Relaxed point defects in Ho2HgO4 (C2/m)

Each is one defect in a periodic cell, named by the atoms that it adds and removes. Nearby atoms may have rearranged, and its site needn't be the most stable one. Unless it was free, the lattice is the bulk crystal's, which may come from another functional.

N in place of one O atom (Hg10Ho20NO39, charge +1), loosely relaxed in r2SCAN:
70
Lattice="-5.3983 0 8.4434 -6.7533 8.9473 0.0096 -6.7533 -8.9473 0.0096" pbc="T T T"
O -4.299 -3.514 0.476
O -11.102 -1.879 0.5
O -4.252 -0.011 0.525
O -11.101 1.854 0.499
O -4.299 3.491 0.476
Hg -6.126 -0.015 1.283
Hg -6.105 -3.557 1.362
Hg -12.894 -1.855 1.396
Hg -12.893 1.823 1.396
Hg -6.105 3.526 1.361
Ho -10.01 -3.637 1.732
Ho -3.222 -1.764 1.743
Ho -10.091 -0.01 1.704
Ho -3.223 1.742 1.745
Ho -10.01 3.616 1.73
O -7.883 -0.011 2.267
O -7.833 -7.214 2.426
O -7.833 -3.609 2.386
O -7.834 3.587 2.385
O -7.834 7.196 2.425
O -9.769 -1.792 2.925
O -9.769 1.772 2.925
O -9.746 -5.416 2.965
O -9.746 5.395 2.964
O -5.283 -1.788 3.222
O -11.997 -0.009 3.249
O -2.943 -0.011 3.232
O -5.28 1.767 3.22
O -11.969 -3.62 3.257
O -11.968 3.598 3.258
Ho -7.633 -5.369 3.911
Ho -7.684 -1.811 3.853
Ho -7.682 1.788 3.853
Ho -7.632 5.347 3.91
Ho -14.286 -0.011 3.988
Ho -11.28 -5.374 4.545
Ho -4.734 -0.01 4.482
Ho -11.279 5.353 4.544
Ho -11.252 -1.815 4.562
Ho -11.252 1.795 4.562
O -13.595 -1.848 5.121
O -6.945 -0.011 5.104
O -13.599 1.826 5.124
O -6.876 -3.558 5.166
O -6.875 3.536 5.161
O -9.159 -5.284 5.509
O -9.14 -1.794 5.499
O -9.14 1.772 5.498
O -9.157 5.261 5.509
O -11.044 -7.238 6.007
O -11.025 -0.012 6.044
O -11.043 7.215 6.005
O -11.092 -3.583 6.079
O -11.091 3.564 6.078
O -15.419 -0.012 6.202
Ho -8.904 -3.514 6.783
Ho -8.902 -0.01 6.764
Ho -8.905 3.491 6.784
Ho -15.741 -2.041 6.885
Ho -15.74 2.019 6.882
Hg -12.794 -0.008 7.017
Hg -12.817 -3.593 7.097
Hg -6.018 -1.771 7.057
Hg -6.019 1.758 7.057
Hg -12.816 3.583 7.096
N -14.739 -0.012 7.577
O -14.605 -3.679 8.032
O -7.796 -1.769 8.004
O -7.796 1.746 8.004
O -14.604 3.655 8.031

N in place of one O atom (Hg10Ho20NO39, charge +3), loosely relaxed in r2SCAN:
70
Lattice="-5.3983 0 8.4434 -6.7533 8.9473 0.0096 -6.7533 -8.9473 0.0096" pbc="T T T"
O -11.006 1.874 0.442
O -4.292 -3.477 0.456
O -11 -1.883 0.452
O -4.253 0.001 0.504
O -4.293 3.485 0.459
Hg -6.098 -3.531 1.332
Hg -12.82 -1.887 1.307
Hg -6.103 -0.014 1.347
Hg -12.824 1.867 1.302
Hg -6.101 3.522 1.337
Ho -9.987 -3.629 1.673
Ho -3.189 -1.76 1.682
Ho -3.193 1.759 1.686
Ho -9.992 3.623 1.672
Ho -10.111 -0.014 1.836
O -7.775 -7.153 2.342
O -7.835 -3.595 2.34
O -7.878 -0.009 2.327
O -7.837 3.592 2.346
O -7.774 7.154 2.34
O -9.768 -5.404 2.931
O -9.774 1.819 2.943
O -9.765 5.404 2.926
O -9.783 -1.833 2.957
O -5.314 -1.791 3.188
O -2.923 -0.001 3.161
O -5.305 1.791 3.181
O -12.056 -3.559 3.308
O -12.007 -0.002 3.316
O -12.036 3.557 3.295
Ho -7.666 -5.344 3.849
Ho -14.265 -0.003 3.793
Ho -7.672 1.804 3.845
Ho -7.674 -1.81 3.851
Ho -7.669 5.35 3.854
Ho -4.745 0 4.395
Ho -11.326 -5.348 4.494
Ho -11.214 1.821 4.546
Ho -11.325 5.348 4.49
Ho -11.218 -1.82 4.564
O -6.874 -3.55 5.14
O -6.922 0 5.11
O -6.875 3.543 5.146
O -14.03 -1.715 5.246
O -14.016 1.718 5.244
O -9.217 -5.145 5.437
O -9.222 5.147 5.44
O -9.157 -1.745 5.489
O -9.154 1.741 5.485
O -10.978 -7.265 5.921
O -10.979 7.265 5.921
O -11.049 0.004 6.026
O -11.118 -3.533 6.079
O -11.118 3.526 6.074
Ho -15.724 -2.167 6.71
Ho -15.718 2.171 6.702
Ho -8.908 -3.44 6.783
Ho -8.856 -0.001 6.772
Ho -8.91 3.441 6.783
Hg -5.958 -1.727 6.999
Hg -5.96 1.743 6.995
Hg -12.827 -3.62 7.086
Hg -12.706 0.074 7.088
Hg -12.823 3.64 7.087
O -15.404 -0.001 7.252
O -14.634 -3.707 7.961
O -7.737 -1.746 7.963
O -7.74 1.743 7.961
O -14.631 3.703 7.963
N -14.463 0.033 8.119

N in place of one O atom (Hg10Ho20NO39, atomic moments summing to 0.8 μB), loosely relaxed in r2SCAN:
70
Lattice="-5.3983 0 8.4434 -6.7533 8.9473 0.0096 -6.7533 -8.9473 0.0096" pbc="T T T"
O -4.305 -3.56 0.452
O -11.076 -1.808 0.462
O -4.295 0.002 0.463
O -11.074 1.811 0.462
O -4.305 3.561 0.452
Hg -6.096 -3.57 1.362
Hg -12.867 -1.816 1.371
Hg -6.102 -0.004 1.359
Hg -12.865 1.807 1.371
Hg -6.095 3.561 1.362
Ho -9.99 -3.586 1.694
Ho -3.233 -1.78 1.695
Ho -10.054 0.001 1.733
Ho -3.232 1.781 1.695
Ho -9.989 3.588 1.694
O -7.822 -7.167 2.398
O -7.817 -3.576 2.39
O -7.84 0 2.37
O -7.816 3.577 2.39
O -7.823 7.168 2.398
O -9.74 -5.372 2.939
O -9.747 -1.796 2.94
O -9.746 1.798 2.94
O -9.74 5.373 2.939
O -2.979 0.001 2.981
O -11.983 -3.591 3.258
O -5.234 -1.78 3.263
O -11.991 0.002 3.259
O -5.234 1.782 3.264
O -11.985 3.593 3.259
Ho -7.635 -5.365 3.901
Ho -7.638 -1.787 3.895
Ho -14.382 0 3.943
Ho -7.636 1.788 3.896
Ho -7.635 5.366 3.901
Ho -11.258 -5.368 4.54
Ho -11.251 -1.796 4.544
Ho -11.25 1.799 4.544
Ho -11.257 5.371 4.539
Ho -4.501 0.002 4.555
O -6.893 -3.573 5.169
O -13.632 -1.813 5.155
O -6.894 0.001 5.166
O -13.637 1.814 5.159
O -6.892 3.575 5.169
O -9.151 -5.349 5.507
O -9.138 -1.794 5.506
O -9.137 1.795 5.506
O -9.149 5.35 5.506
O -15.845 0 5.618
O -11.038 0.002 6.01
O -11.075 -7.152 6.055
O -11.079 -3.575 6.056
O -11.079 3.578 6.056
O -11.076 7.154 6.055
Ho -8.908 -3.564 6.763
Ho -15.668 -1.845 6.788
Ho -8.903 0.002 6.752
Ho -15.665 1.847 6.786
Ho -8.906 3.566 6.763
Hg -12.758 0.007 7.05
Hg -12.803 -3.577 7.083
Hg -6.049 -1.786 7.069
Hg -6.048 1.797 7.069
Hg -12.802 3.59 7.083
O -14.593 -3.612 8.001
O -7.836 -1.783 7.994
N -14.503 -0.005 8.008
O -7.834 1.783 7.994
O -14.593 3.612 8.001

N in place of one O atom (Hg10Ho20NO39, charge +2, atomic moments summing to 0.8 μB), loosely relaxed in r2SCAN:
70
Lattice="-5.3983 0 8.4434 -6.7533 8.9473 0.0096 -6.7533 -8.9473 0.0096" pbc="T T T"
O -4.296 -3.477 0.454
O -11.025 -1.912 0.458
O -4.255 0.001 0.502
O -11.03 1.917 0.459
O -4.294 3.48 0.455
Hg -6.096 -3.535 1.345
Hg -12.836 -1.886 1.319
Hg -6.117 -0.006 1.311
Hg -12.84 1.879 1.32
Hg -6.095 3.526 1.345
Ho -9.994 -3.627 1.69
Ho -3.194 -1.758 1.692
Ho -3.197 1.758 1.694
Ho -9.994 3.626 1.69
Ho -10.098 -0.001 1.781
O -7.875 -0.002 2.31
O -7.787 -7.162 2.358
O -7.834 -3.595 2.352
O -7.833 3.594 2.352
O -7.784 7.163 2.356
O -9.762 -5.409 2.928
O -9.772 -1.808 2.938
O -9.769 1.808 2.937
O -9.761 5.411 2.927
O -5.299 -1.786 3.189
O -2.925 -0.001 3.169
O -5.296 1.786 3.188
O -12.029 -3.562 3.298
O -12.023 0.001 3.301
O -12.024 3.563 3.296
Ho -7.668 -1.805 3.845
Ho -14.269 0 3.823
Ho -7.667 1.804 3.845
Ho -7.673 -5.345 3.874
Ho -7.672 5.346 3.873
Ho -4.733 -0.001 4.416
Ho -11.303 -5.344 4.506
Ho -11.303 5.345 4.504
Ho -11.208 -1.806 4.552
Ho -11.207 1.808 4.55
O -6.866 -3.545 5.148
O -6.916 0 5.099
O -6.866 3.544 5.149
O -13.975 -1.744 5.236
O -13.976 1.743 5.235
O -9.212 -5.15 5.454
O -9.144 -1.744 5.482
O -9.144 1.745 5.481
O -9.211 5.149 5.453
O -10.98 -7.243 5.93
O -10.979 7.242 5.93
O -11.059 0.001 6.015
O -11.112 -3.516 6.074
O -11.112 3.518 6.073
Ho -8.901 -3.445 6.776
Ho -15.699 -2.159 6.754
Ho -8.884 0.001 6.768
Ho -15.7 2.16 6.755
Ho -8.9 3.446 6.775
Hg -5.96 -1.73 7.002
Hg -5.962 1.738 7.002
Hg -12.815 -3.617 7.092
O -15.515 -0.001 7.095
Hg -12.765 0.014 7.053
Hg -12.815 3.629 7.092
O -14.614 -3.723 7.984
O -7.744 -1.737 7.964
N -14.558 0.011 8.03
O -7.745 1.735 7.965
O -14.614 3.723 7.985
